Relaxed structures from a DFT study of a vacancy of S beside a vacancy of S across the layer in free-standing monolayer 2H-WS2

They can include metastable forms and reference structures, such as a clean host or a free molecule. Learned potentials proposed many of the starting structures, and made any amorphous part.

A slab (S70W36, charge +2), relaxed in r2SCAN+rVV10:
106
Lattice="19.0199 0 0 -9.5099 16.4717 0 0 0 19" pbc="T T F"
S 3.05 1.845 7.949
S 6.304 1.833 7.948
S 9.509 1.831 7.946
S 12.715 1.833 7.943
S 15.972 1.845 7.94
S -1.536 4.466 7.944
S 1.537 4.462 7.949
S 4.733 4.563 7.948
S 7.917 4.571 7.945
S 11.102 4.571 7.942
S 14.287 4.564 7.943
S -3.154 7.289 7.946
S 0.001 7.283 7.947
S 3.155 7.288 7.949
S 6.332 7.315 7.945
S 9.509 7.32 7.945
S 12.687 7.317 7.943
S -4.756 10.065 7.946
S -1.584 10.055 7.946
S 1.585 10.054 7.946
S 4.756 10.064 7.946
S 7.925 10.074 7.943
S 11.095 10.074 7.943
S -6.359 12.841 7.946
S -3.179 12.817 7.946
S 0 12.811 7.944
S 3.18 12.816 7.944
S 6.361 12.84 7.943
S 9.511 12.836 7.943
S -4.787 15.575 7.947
S -1.595 15.562 7.946
S 1.595 15.561 7.943
S 4.788 15.575 7.941
S -7.996 15.655 7.944
S 8 15.654 7.941
W 3.117 0.031 9.503
W 6.318 0.005 9.503
W 9.511 0.001 9.5
W 12.703 0.006 9.497
W 15.905 0.031 9.496
W 0.001 0.193 9.498
W 1.418 2.647 9.504
W -1.418 2.65 9.498
W 4.705 2.741 9.504
W 7.91 2.742 9.502
W 11.111 2.742 9.499
W 14.316 2.741 9.497
W -3.142 5.449 9.5
W 0.001 5.428 9.503
W 3.141 5.448 9.504
W 6.326 5.482 9.503
W 9.51 5.486 9.5
W 12.694 5.483 9.499
W -4.744 8.224 9.5
W -1.579 8.214 9.502
W 1.578 8.213 9.503
W 4.745 8.224 9.502
W 7.921 8.238 9.5
W 11.098 8.238 9.499
W -6.345 10.996 9.5
W -3.171 10.98 9.502
W 0.001 10.975 9.502
W 3.172 10.981 9.501
W 6.345 10.996 9.499
W 9.511 10.997 9.499
W -4.77 13.743 9.502
W -1.589 13.729 9.502
W 1.59 13.729 9.5
W 4.773 13.743 9.498
W -7.947 13.772 9.5
W 7.947 13.772 9.497
S 3.05 1.844 11.06
S 6.306 1.833 11.058
S 9.512 1.832 11.054
S 12.716 1.833 11.052
S 15.972 1.844 11.053
S -1.538 4.463 11.056
S 1.537 4.463 11.06
S 4.734 4.563 11.059
S 7.919 4.571 11.058
S 11.103 4.571 11.055
S 14.286 4.562 11.054
S -3.156 7.288 11.056
S 0 7.283 11.059
S 3.155 7.289 11.058
S 6.334 7.317 11.058
S 9.51 7.321 11.055
S 12.687 7.316 11.056
S -4.757 10.065 11.055
S -1.585 10.055 11.058
S 1.586 10.056 11.058
S 4.758 10.066 11.055
S 7.926 10.075 11.056
S 11.094 10.074 11.056
S -6.361 12.84 11.055
S -3.179 12.816 11.058
S 0.001 12.812 11.059
S 3.181 12.818 11.055
S 6.361 12.841 11.053
S 9.509 12.836 11.054
S -4.787 15.574 11.059
S -1.593 15.562 11.057
S 1.597 15.562 11.055
S 4.789 15.576 11.053
S -7.999 15.654 11.056
S 7.998 15.654 11.053

A slab (S70W36, charge +1, net moment 1 μB), relaxed in r2SCAN+rVV10:
106
Lattice="19.0199 0 0 -9.5099 16.4717 0 0 0 19" pbc="T T F"
S 3.05 1.844 7.943
S 6.305 1.833 7.942
S 9.51 1.832 7.944
S 12.714 1.833 7.944
S 15.969 1.844 7.944
S -1.539 4.464 7.944
S 1.537 4.463 7.943
S 4.735 4.563 7.941
S 7.918 4.571 7.941
S 11.102 4.571 7.942
S 14.284 4.563 7.943
S -3.157 7.288 7.943
S -0.001 7.283 7.942
S 3.156 7.288 7.942
S 6.333 7.316 7.941
S 9.51 7.32 7.942
S 12.686 7.315 7.942
S -4.758 10.064 7.943
S -1.586 10.054 7.942
S 1.585 10.054 7.942
S 4.757 10.064 7.943
S 7.925 10.073 7.942
S 11.094 10.073 7.942
S -6.362 12.838 7.943
S -3.18 12.816 7.942
S 0 12.811 7.941
S 3.18 12.816 7.943
S 6.36 12.838 7.944
S 9.509 12.833 7.943
S -4.787 15.574 7.942
S -1.595 15.562 7.942
S 1.595 15.562 7.943
S 4.787 15.574 7.945
S -7.999 15.652 7.943
S 7.997 15.652 7.944
W 3.116 0.03 9.5
W 6.318 0.006 9.499
W 9.51 0.001 9.5
W 12.701 0.006 9.501
W 15.903 0.03 9.502
W -0.001 0.192 9.501
W -1.419 2.648 9.501
W 1.417 2.648 9.5
W 4.705 2.742 9.499
W 7.909 2.741 9.499
W 11.11 2.741 9.501
W 14.314 2.742 9.501
W -3.144 5.448 9.501
W 0 5.428 9.5
W 3.143 5.448 9.499
W 6.327 5.482 9.499
W 9.51 5.486 9.5
W 12.692 5.482 9.501
W -4.745 8.223 9.5
W -1.581 8.212 9.5
W 1.579 8.212 9.499
W 4.744 8.223 9.499
W 7.921 8.237 9.5
W 11.097 8.237 9.5
W -6.345 10.995 9.5
W -3.172 10.979 9.499
W 0 10.974 9.499
W 3.171 10.979 9.5
W 6.344 10.995 9.501
W 9.51 10.995 9.501
W -4.772 13.741 9.499
W -1.591 13.728 9.499
W 1.59 13.728 9.5
W 4.772 13.741 9.501
W -7.948 13.769 9.501
W 7.947 13.769 9.501
S 3.05 1.844 11.056
S 6.305 1.833 11.057
S 9.509 1.832 11.057
S 12.714 1.834 11.059
S 15.969 1.844 11.059
S -1.538 4.464 11.057
S 1.538 4.464 11.057
S 4.735 4.563 11.057
S 7.917 4.571 11.058
S 11.101 4.571 11.059
S 14.284 4.563 11.059
S -3.157 7.288 11.058
S 0 7.283 11.057
S 3.156 7.288 11.057
S 6.333 7.315 11.058
S 9.509 7.32 11.058
S 12.686 7.316 11.059
S -4.757 10.064 11.056
S -1.586 10.054 11.057
S 1.585 10.053 11.057
S 4.756 10.063 11.057
S 7.925 10.073 11.059
S 11.094 10.073 11.059
S -6.361 12.838 11.057
S -3.18 12.816 11.057
S -0.001 12.81 11.058
S 3.179 12.816 11.058
S 6.36 12.838 11.059
S 9.51 12.833 11.059
S -4.787 15.574 11.056
S -1.595 15.561 11.057
S 1.594 15.561 11.058
S 4.786 15.574 11.059
S -7.998 15.652 11.057
S 7.998 15.652 11.058

A slab (S70W36), relaxed in r2SCAN+rVV10:
106
Lattice="19.0199 0 0 -9.5099 16.4717 0 0 0 19" pbc="T T F"
S 3.052 1.845 7.941
S 6.306 1.835 7.939
S 9.511 1.833 7.942
S 12.714 1.835 7.941
S 15.968 1.844 7.944
S -1.54 4.464 7.943
S 1.539 4.464 7.941
S 4.737 4.564 7.937
S 7.919 4.572 7.939
S 11.102 4.571 7.94
S 14.283 4.564 7.94
S -3.158 7.287 7.94
S 0 7.283 7.942
S 3.158 7.288 7.939
S 6.334 7.316 7.939
S 9.51 7.32 7.939
S 12.686 7.316 7.94
S -4.758 10.063 7.942
S -1.586 10.053 7.941
S 1.586 10.054 7.941
S 4.758 10.064 7.941
S 7.926 10.073 7.94
S 11.094 10.072 7.94
S -6.362 12.837 7.94
S -3.181 12.816 7.941
S 0 12.811 7.941
S 3.181 12.816 7.942
S 6.362 12.838 7.941
S 9.51 12.832 7.94
S -4.786 15.574 7.942
S -1.594 15.563 7.941
S 1.596 15.563 7.942
S 4.787 15.574 7.944
S -7.998 15.65 7.942
S 7.997 15.65 7.944
W 3.118 0.03 9.5
W 6.319 0.008 9.499
W 9.51 0.003 9.5
W 12.702 0.008 9.502
W 15.903 0.029 9.502
W 0 0.192 9.501
W -1.418 2.648 9.501
W 1.418 2.648 9.499
W 4.706 2.744 9.499
W 7.91 2.742 9.499
W 11.11 2.742 9.501
W 14.314 2.744 9.502
W -3.145 5.447 9.501
W 0 5.429 9.5
W 3.146 5.448 9.499
W 6.329 5.483 9.499
W 9.51 5.487 9.5
W 12.691 5.483 9.501
W -4.745 8.223 9.501
W -1.582 8.212 9.5
W 1.582 8.212 9.499
W 4.745 8.223 9.499
W 7.923 8.236 9.5
W 11.097 8.236 9.501
W -6.345 10.995 9.5
W -3.173 10.979 9.5
W 0 10.973 9.5
W 3.173 10.979 9.5
W 6.346 10.995 9.501
W 9.51 10.993 9.501
W -4.773 13.74 9.5
W -1.591 13.729 9.5
W 1.591 13.729 9.501
W 4.773 13.74 9.502
W -7.949 13.768 9.501
W 7.949 13.768 9.502
S 3.052 1.845 11.057
S 6.306 1.835 11.059
S 9.509 1.833 11.059
S 12.714 1.835 11.062
S 15.969 1.845 11.06
S -1.539 4.465 11.058
S 1.54 4.465 11.057
S 4.737 4.564 11.06
S 7.918 4.571 11.06
S 11.101 4.572 11.062
S 14.284 4.564 11.063
S -3.157 7.288 11.061
S 0 7.284 11.057
S 3.158 7.287 11.059
S 6.334 7.316 11.06
S 9.51 7.32 11.061
S 12.686 7.316 11.062
S -4.758 10.064 11.059
S -1.586 10.053 11.058
S 1.586 10.053 11.058
S 4.758 10.063 11.059
S 7.926 10.072 11.062
S 11.095 10.072 11.062
S -6.361 12.837 11.061
S -3.181 12.816 11.058
S 0 12.81 11.059
S 3.181 12.815 11.06
S 6.362 12.837 11.062
S 9.51 12.832 11.063
S -4.786 15.574 11.057
S -1.595 15.563 11.058
S 1.594 15.562 11.06
S 4.787 15.574 11.06
S -7.997 15.651 11.058
S 7.998 15.65 11.059

A slab (S70W36), relaxed in HSE06:
106
Lattice="18.9535 0 0 -9.4768 16.4142 0 0 0 19" pbc="T T F"
S 3.043 1.84 7.948
S 6.284 1.829 7.946
S 9.476 1.827 7.946
S 12.669 1.829 7.942
S 15.911 1.84 7.944
S -1.535 4.451 7.946
S 1.535 4.45 7.948
S 4.72 4.549 7.945
S 14.233 4.55 7.941
S 7.891 4.556 7.944
S 11.062 4.557 7.943
S -3.147 7.264 7.944
S 0 7.259 7.948
S 3.147 7.263 7.946
S 6.312 7.291 7.944
S 9.476 7.295 7.943
S 12.641 7.291 7.943
S -4.741 10.029 7.946
S -1.58 10.019 7.946
S 1.58 10.018 7.947
S 4.741 10.028 7.946
S 7.898 10.037 7.943
S 11.056 10.038 7.943
S -6.339 12.793 7.944
S -3.17 12.772 7.946
S 0 12.766 7.946
S 3.169 12.771 7.945
S 6.339 12.792 7.943
S 9.477 12.787 7.941
S -4.769 15.521 7.948
S -1.59 15.509 7.947
S 1.589 15.509 7.945
S 4.769 15.52 7.944
S -7.969 15.595 7.946
S 7.97 15.594 7.944
W 3.107 0.03 9.501
W 6.297 0.008 9.501
W 9.477 0.003 9.5
W 12.657 0.009 9.498
W 15.846 0.029 9.497
W 0 0.189 9.499
W -1.416 2.641 9.499
W 1.416 2.64 9.501
W 4.69 2.736 9.502
W 7.882 2.734 9.501
W 11.071 2.734 9.499
W 14.264 2.736 9.498
W -3.135 5.429 9.499
W 0 5.411 9.501
W 3.135 5.429 9.502
W 6.307 5.465 9.501
W 9.477 5.469 9.5
W 12.647 5.465 9.499
W -4.729 8.195 9.499
W -1.576 8.184 9.5
W 1.576 8.185 9.501
W 4.729 8.195 9.501
W 7.895 8.208 9.5
W 11.059 8.208 9.499
W -3.162 10.941 9.5
W 0 10.936 9.501
W 3.162 10.941 9.5
W -6.324 10.957 9.5
W 6.324 10.957 9.499
W 9.477 10.956 9.499
W -7.922 13.72 9.499
W -4.756 13.693 9.5
W -1.585 13.682 9.5
W 1.585 13.682 9.499
W 4.756 13.693 9.498
W 7.922 13.72 9.498
S 3.043 1.839 11.055
S 6.285 1.829 11.057
S 9.478 1.827 11.054
S 12.67 1.829 11.054
S 15.91 1.839 11.051
S -1.536 4.45 11.053
S 1.534 4.45 11.055
S 4.721 4.549 11.059
S 14.233 4.548 11.055
S 7.892 4.557 11.057
S 11.063 4.556 11.055
S -3.147 7.263 11.055
S 0 7.259 11.054
S 3.147 7.264 11.057
S 6.313 7.291 11.057
S 9.477 7.295 11.056
S 12.641 7.291 11.055
S -4.742 10.029 11.054
S -1.581 10.019 11.054
S 1.581 10.019 11.055
S 4.742 10.03 11.054
S 7.898 10.038 11.055
S 11.055 10.038 11.055
S -6.34 12.793 11.055
S -3.17 12.771 11.055
S 0 12.767 11.054
S 3.17 12.772 11.053
S 6.34 12.793 11.054
S 9.476 12.787 11.056
S -4.77 15.52 11.054
S -1.589 15.509 11.055
S 1.59 15.509 11.053
S 4.77 15.52 11.051
S -7.97 15.595 11.053
S 7.969 15.595 11.051

A slab (S70W36, charge -1, net moment 1 μB), relaxed in r2SCAN+rVV10:
106
Lattice="19.0199 0 0 -9.5099 16.4717 0 0 0 19" pbc="T T F"
S 3.092 1.845 7.932
S 6.319 1.834 7.938
S 9.51 1.831 7.941
S 12.702 1.831 7.938
S 15.93 1.829 7.927
S 1.556 4.463 7.946
S 4.746 4.568 7.94
S 7.924 4.575 7.939
S 11.102 4.573 7.94
S 14.283 4.562 7.941
S -3.154 7.28 7.941
S 0.001 7.268 7.946
S 3.161 7.288 7.94
S 6.338 7.322 7.94
S 9.513 7.327 7.94
S 12.687 7.319 7.941
S -1.586 10.046 7.942
S 1.584 10.047 7.941
S -4.758 10.065 7.943
S 4.758 10.065 7.942
S 7.927 10.083 7.941
S 11.095 10.082 7.941
S -6.365 12.85 7.941
S -3.181 12.813 7.941
S -0.003 12.804 7.941
S 3.174 12.81 7.941
S 6.359 12.843 7.94
S 9.509 12.851 7.942
S -4.78 15.574 7.941
S -1.594 15.558 7.941
S 1.587 15.557 7.941
S 4.765 15.564 7.937
S -8.002 15.679 7.948
S 7.979 15.663 7.937
S -1.539 4.442 7.952
W 3.137 0.042 9.5
W 6.325 0.006 9.5
W 9.507 -0.001 9.5
W 12.689 0.002 9.5
W 15.866 0.022 9.5
W -0.045 0.24 9.5
W -1.474 2.572 9.5
W 1.482 2.626 9.5
W 4.726 2.745 9.5
W 7.916 2.743 9.5
W 11.106 2.741 9.5
W 14.298 2.737 9.5
W 0.008 5.412 9.5
W 3.154 5.449 9.5
W 15.877 5.438 9.5
W 6.336 5.488 9.5
W 9.513 5.491 9.5
W 12.692 5.484 9.5
W -4.742 8.222 9.5
W -1.579 8.205 9.5
W 1.581 8.207 9.5
W 4.747 8.225 9.5
W 7.926 8.245 9.5
W 11.1 8.244 9.5
W -6.345 11.004 9.5
W -3.172 10.976 9.5
W -0.002 10.968 9.5
W 3.169 10.975 9.5
W 6.344 11.001 9.5
W 9.51 11.007 9.5
W -4.77 13.743 9.5
W -1.591 13.725 9.5
W 1.585 13.723 9.5
W 4.763 13.737 9.5
W -7.951 13.789 9.5
W 7.942 13.782 9.5
S -1.539 4.442 11.048
S 3.092 1.845 11.068
S 6.319 1.834 11.062
S 9.51 1.831 11.059
S 12.702 1.831 11.062
S 15.93 1.829 11.073
S 1.556 4.463 11.054
S 4.747 4.568 11.06
S 7.924 4.575 11.061
S 11.102 4.573 11.06
S 14.283 4.562 11.059
S -3.154 7.28 11.059
S 0.001 7.268 11.054
S 3.161 7.288 11.06
S 6.338 7.322 11.06
S 9.513 7.327 11.06
S 12.687 7.319 11.059
S -1.586 10.046 11.058
S 1.583 10.047 11.059
S -4.758 10.065 11.057
S 4.758 10.065 11.058
S 7.927 10.083 11.06
S 11.095 10.082 11.059
S -6.365 12.85 11.059
S -3.181 12.813 11.058
S -0.003 12.804 11.059
S 3.174 12.81 11.059
S 6.359 12.843 11.06
S 9.509 12.851 11.058
S -4.78 15.574 11.059
S -1.594 15.558 11.059
S 1.587 15.557 11.059
S 4.765 15.564 11.064
S -8.002 15.679 11.052
S 7.978 15.663 11.063

A slab (S70W36, charge -1, net moment 1 μB), relaxed in HSE06:
106
Lattice="18.9535 0 0 -9.4768 16.4142 0 0 0 19" pbc="T T F"
S 3.087 1.831 7.933
S 6.298 1.826 7.943
S 9.476 1.824 7.945
S 12.654 1.826 7.943
S 15.866 1.829 7.932
S 14.227 4.549 7.945
S 4.727 4.55 7.944
S 7.894 4.559 7.944
S 11.059 4.559 7.944
S -3.148 7.257 7.945
S 3.147 7.259 7.945
S 6.314 7.295 7.945
S 9.476 7.302 7.945
S 12.639 7.295 7.945
S -4.743 10.03 7.947
S -1.581 10.01 7.946
S 1.579 10.011 7.946
S 4.741 10.03 7.947
S 7.898 10.048 7.945
S 11.054 10.048 7.945
S -6.341 12.803 7.946
S -3.168 12.766 7.946
S -0.001 12.758 7.945
S 3.165 12.766 7.946
S 6.339 12.802 7.946
S 9.476 12.807 7.946
S -4.756 15.515 7.943
S -1.586 15.502 7.945
S 1.583 15.502 7.945
S 4.753 15.514 7.943
S -7.965 15.619 7.948
S 7.96 15.617 7.946
S -1.544 4.435 7.955
S 1.545 4.438 7.954
S -0.001 7.241 7.95
W 3.136 0.033 9.5
W 6.306 0.004 9.5
W 9.476 -0.001 9.5
W 12.645 0.003 9.5
W 15.814 0.03 9.5
W -0.007 0.241 9.5
W -1.483 2.581 9.5
W 1.483 2.589 9.5
W 4.71 2.733 9.5
W 7.888 2.734 9.5
W 11.064 2.733 9.5
W 14.242 2.732 9.5
W 0.001 5.392 9.5
W 3.14 5.425 9.5
W 15.814 5.423 9.5
W 6.311 5.468 9.5
W 9.476 5.473 9.5
W 12.642 5.467 9.5
W -4.73 8.195 9.5
W -1.575 8.176 9.5
W 1.574 8.176 9.5
W 4.729 8.195 9.5
W 7.895 8.216 9.5
W 11.057 8.216 9.5
W -3.161 10.937 9.5
W -0.001 10.928 9.5
W 3.159 10.936 9.5
W -6.324 10.964 9.5
W 6.322 10.964 9.5
W 9.476 10.969 9.5
W -7.921 13.739 9.5
W -4.751 13.693 9.5
W -1.584 13.676 9.5
W 1.581 13.675 9.5
W 4.748 13.692 9.5
W 7.919 13.738 9.5
S -1.544 4.435 11.045
S 1.545 4.438 11.046
S -0.001 7.241 11.049
S 3.087 1.831 11.067
S 6.298 1.826 11.057
S 9.476 1.824 11.055
S 12.654 1.826 11.057
S 15.866 1.829 11.068
S 14.227 4.549 11.055
S 4.727 4.55 11.056
S 7.894 4.559 11.056
S 11.059 4.559 11.056
S -3.148 7.257 11.055
S 3.147 7.259 11.055
S 6.314 7.295 11.055
S 9.476 7.302 11.055
S 12.639 7.295 11.055
S -4.743 10.03 11.053
S -1.58 10.01 11.054
S 1.579 10.01 11.054
S 4.741 10.03 11.053
S 7.898 10.048 11.055
S 11.054 10.048 11.055
S -6.341 12.803 11.054
S -3.168 12.766 11.054
S -0.001 12.758 11.054
S 3.165 12.766 11.054
S 6.339 12.802 11.054
S 9.476 12.806 11.054
S -4.756 15.515 11.056
S -1.586 15.502 11.055
S 1.583 15.502 11.055
S 4.753 15.514 11.057
S -7.965 15.619 11.052
S 7.96 15.617 11.054

A slab (S70W36, charge -2), relaxed in r2SCAN+rVV10:
106
Lattice="19.0199 0 0 -9.5099 16.4717 0 0 0 19" pbc="T T F"
S 3.126 1.85 7.924
S 6.33 1.834 7.937
S 9.51 1.829 7.941
S 12.69 1.827 7.937
S 15.893 1.813 7.913
S 4.757 4.574 7.941
S 7.93 4.579 7.94
S 11.104 4.575 7.94
S 14.285 4.56 7.943
S -3.151 7.273 7.941
S 0.004 7.255 7.947
S 3.163 7.286 7.939
S 6.343 7.328 7.941
S 9.516 7.334 7.942
S 12.69 7.322 7.942
S -1.586 10.039 7.942
S 1.581 10.04 7.941
S -4.758 10.067 7.944
S 4.757 10.065 7.943
S 7.93 10.093 7.942
S 11.096 10.093 7.943
S -3.18 12.81 7.941
S -0.007 12.797 7.941
S 3.166 12.802 7.94
S 6.353 12.846 7.94
S -6.367 12.863 7.942
S 9.51 12.872 7.946
S -4.77 15.574 7.937
S -1.593 15.554 7.939
S 1.578 15.55 7.94
S 4.742 15.553 7.93
S 7.951 15.668 7.928
S -1.536 4.419 7.96
S 1.571 4.452 7.953
S -8.007 15.713 7.957
W 6.331 0.002 9.5
W 15.824 0.013 9.5
W 3.17 0.063 9.5
W -0.117 0.285 9.5
W 17.499 2.501 9.5
W 1.522 2.597 9.501
W 4.744 2.749 9.5
W 7.921 2.745 9.5
W 11.103 2.74 9.5
W 14.282 2.73 9.5
W 0.022 5.399 9.5
W 3.162 5.45 9.5
W 15.882 5.431 9.5
W 6.345 5.494 9.5
W 9.517 5.496 9.5
W 12.693 5.485 9.5
W -4.738 8.222 9.5
W -1.576 8.198 9.5
W 1.581 8.201 9.5
W 4.748 8.226 9.5
W 7.928 8.253 9.5
W 11.103 8.251 9.5
W -6.343 11.013 9.5
W -3.17 10.974 9.5
W -0.003 10.961 9.5
W 3.165 10.97 9.5
W 6.341 11.005 9.5
W 9.511 11.021 9.5
W -4.765 13.746 9.5
W -1.591 13.721 9.5
W 1.579 13.717 9.5
W 4.751 13.733 9.5
W -7.949 13.814 9.5
W 7.931 13.792 9.5
W -0.006 16.467 9.5
W 3.166 16.467 9.5
S -1.536 4.419 11.04
S 1.571 4.452 11.047
S -8.008 15.713 11.043
S 3.126 1.849 11.077
S 6.33 1.834 11.063
S 9.51 1.829 11.059
S 12.69 1.826 11.063
S 15.893 1.813 11.087
S 4.757 4.574 11.06
S 7.93 4.579 11.061
S 11.104 4.575 11.06
S 14.285 4.56 11.057
S -3.151 7.273 11.059
S 0.004 7.255 11.053
S 3.163 7.286 11.062
S 6.343 7.328 11.06
S 9.516 7.334 11.058
S 12.69 7.322 11.058
S -1.586 10.039 11.059
S 1.581 10.04 11.06
S -4.758 10.067 11.056
S 4.757 10.065 11.058
S 7.929 10.093 11.059
S 11.096 10.093 11.058
S -3.18 12.81 11.059
S -0.006 12.797 11.06
S 3.166 12.802 11.06
S 6.353 12.846 11.06
S -6.367 12.863 11.058
S 9.51 12.872 11.054
S -4.77 15.574 11.064
S -1.593 15.554 11.061
S 1.578 15.55 11.061
S 4.742 15.553 11.07
S 7.951 15.668 11.072

A slab (S70W36, charge -2), relaxed in r2SCAN+rVV10:
106
Lattice="19.0199 0 0 -9.5099 16.4717 0 0 0 19" pbc="T T F"
S 3.024 1.804 7.942
S 6.291 1.824 7.941
S 9.508 1.832 7.943
S 12.723 1.841 7.94
S -1.57 4.545 7.915
S 1.488 4.451 7.947
S 4.697 4.542 7.946
S 7.897 4.562 7.942
S 11.091 4.57 7.941
S 14.274 4.575 7.941
S -3.167 7.315 7.937
S -0.007 7.315 7.934
S 3.139 7.278 7.942
S 6.315 7.303 7.942
S 9.496 7.313 7.942
S 12.678 7.319 7.94
S -4.754 10.066 7.941
S -1.579 10.068 7.939
S 1.592 10.066 7.941
S 4.756 10.062 7.944
S 7.919 10.066 7.941
S 11.092 10.066 7.94
S -6.342 12.817 7.936
S -3.164 12.813 7.939
S 0.015 12.818 7.94
S 3.195 12.826 7.941
S 6.371 12.844 7.94
S 9.514 12.822 7.942
S -7.94 15.586 7.913
S -4.758 15.55 7.933
S -1.579 15.561 7.94
S 1.611 15.569 7.941
S 4.818 15.593 7.948
S 15.99 1.88 7.959
S 8.039 15.657 7.959
W 9.522 0.002 9.5
W 12.718 0.014 9.5
W 0.162 0.147 9.5
W 15.936 0.052 9.5
W 1.327 2.575 9.5
W 4.677 2.715 9.5
W 7.898 2.732 9.5
W 11.111 2.741 9.5
W -1.385 2.806 9.5
W 14.318 2.757 9.5
W 3.104 5.434 9.5
W -3.162 5.486 9.5
W -0.047 5.482 9.5
W 6.302 5.468 9.5
W 9.494 5.48 9.5
W 12.68 5.488 9.5
W -4.751 8.233 9.5
W -1.583 8.235 9.5
W 1.575 8.226 9.5
W 4.73 8.217 9.5
W 7.908 8.228 9.5
W 11.089 8.233 9.5
W -6.34 10.986 9.5
W -3.165 10.983 9.5
W 0.008 10.985 9.5
W 3.178 10.988 9.5
W 6.344 10.997 9.5
W 9.508 10.984 9.5
W -7.923 13.737 9.5
W -4.753 13.726 9.5
W -1.576 13.729 9.5
W 1.605 13.737 9.5
W 4.787 13.752 9.5
W 7.962 13.77 9.5
W -6.364 16.435 9.5
W -3.181 16.466 9.5
S 15.989 1.879 11.041
S 8.039 15.657 11.04
S 3.024 1.804 11.058
S 6.291 1.824 11.059
S 9.508 1.832 11.056
S 12.723 1.841 11.06
S -1.571 4.545 11.086
S 1.489 4.451 11.054
S 4.697 4.542 11.054
S 7.898 4.562 11.058
S 11.09 4.57 11.059
S 14.273 4.575 11.059
S -3.167 7.315 11.064
S -0.007 7.316 11.067
S 3.139 7.278 11.058
S 6.315 7.303 11.058
S 9.496 7.313 11.058
S 12.677 7.319 11.06
S -4.754 10.066 11.059
S -1.579 10.068 11.061
S 1.592 10.066 11.059
S 4.756 10.062 11.056
S 7.919 10.066 11.059
S 11.092 10.066 11.06
S -6.342 12.817 11.064
S -3.164 12.813 11.061
S 0.015 12.818 11.059
S 3.195 12.826 11.059
S 6.371 12.844 11.06
S 9.514 12.822 11.058
S -7.94 15.586 11.087
S -4.758 15.55 11.067
S -1.579 15.561 11.059
S 1.611 15.569 11.059
S 4.818 15.593 11.051

A slab (S70W36, charge -2, net moment 2 μB), relaxed in r2SCAN+rVV10:
106
Lattice="19.0199 0 0 -9.5099 16.4717 0 0 0 19" pbc="T T F"
S 3.066 1.841 7.936
S 6.306 1.831 7.941
S 9.51 1.831 7.942
S 12.713 1.831 7.94
S 15.955 1.841 7.936
S -1.542 4.479 7.936
S 1.542 4.478 7.937
S 4.732 4.562 7.943
S 7.917 4.57 7.941
S 11.103 4.57 7.94
S 14.288 4.562 7.942
S -3.154 7.291 7.94
S 0 7.286 7.945
S 3.154 7.29 7.94
S 6.332 7.315 7.941
S 9.51 7.32 7.94
S 12.688 7.316 7.941
S -4.756 10.065 7.942
S -1.585 10.057 7.94
S 1.585 10.057 7.94
S 4.756 10.064 7.942
S 7.925 10.074 7.941
S 11.095 10.075 7.941
S -6.358 12.839 7.94
S -3.177 12.815 7.94
S 0 12.811 7.941
S 3.177 12.814 7.94
S 6.358 12.839 7.94
S 9.51 12.837 7.942
S -7.987 15.641 7.936
S -4.785 15.573 7.945
S -1.592 15.56 7.94
S 1.592 15.56 7.94
S 4.785 15.573 7.944
S 7.987 15.641 7.936
W 3.12 0.029 9.5
W 6.324 0.001 9.5
W 9.51 -0.001 9.5
W 12.696 0.001 9.499
W 15.9 0.028 9.499
W -0.001 0.177 9.5
W -1.432 2.657 9.5
W 1.432 2.655 9.5
W 4.706 2.739 9.5
W 7.91 2.74 9.5
W 11.11 2.739 9.499
W 14.314 2.739 9.499
W -0.001 5.432 9.5
W -3.141 5.451 9.5
W 3.14 5.451 9.5
W 6.326 5.482 9.5
W 9.51 5.486 9.499
W 12.694 5.482 9.499
W -4.743 8.225 9.5
W -1.578 8.221 9.5
W 1.578 8.221 9.5
W 4.743 8.225 9.5
W 7.922 8.237 9.499
W 11.098 8.237 9.5
W -6.343 10.996 9.5
W -3.17 10.981 9.5
W 0 10.976 9.5
W 3.17 10.98 9.5
W 6.343 10.996 9.499
W 9.51 10.997 9.5
W -4.764 13.739 9.5
W -1.589 13.728 9.5
W 1.589 13.728 9.5
W 4.764 13.739 9.499
W -7.944 13.771 9.5
W 7.944 13.771 9.499
S 3.066 1.841 11.064
S 6.307 1.831 11.06
S 9.51 1.831 11.057
S 12.714 1.831 11.059
S 15.954 1.841 11.063
S -1.543 4.479 11.063
S 1.542 4.478 11.063
S 4.732 4.562 11.057
S 7.917 4.57 11.059
S 11.103 4.57 11.058
S 14.288 4.561 11.057
S -3.155 7.29 11.059
S 0 7.286 11.055
S 3.155 7.29 11.06
S 6.332 7.316 11.059
S 9.51 7.32 11.058
S 12.688 7.315 11.059
S -4.756 10.065 11.057
S -1.585 10.057 11.06
S 1.585 10.057 11.06
S 4.756 10.065 11.057
S 7.925 10.074 11.058
S 11.095 10.074 11.059
S -6.358 12.839 11.06
S -3.177 12.815 11.06
S 0 12.811 11.059
S 3.177 12.815 11.06
S 6.358 12.839 11.059
S 9.51 12.837 11.057
S -7.987 15.641 11.063
S -4.785 15.573 11.056
S -1.592 15.56 11.06
S 1.592 15.56 11.06
S 4.785 15.573 11.054
S 7.987 15.64 11.063
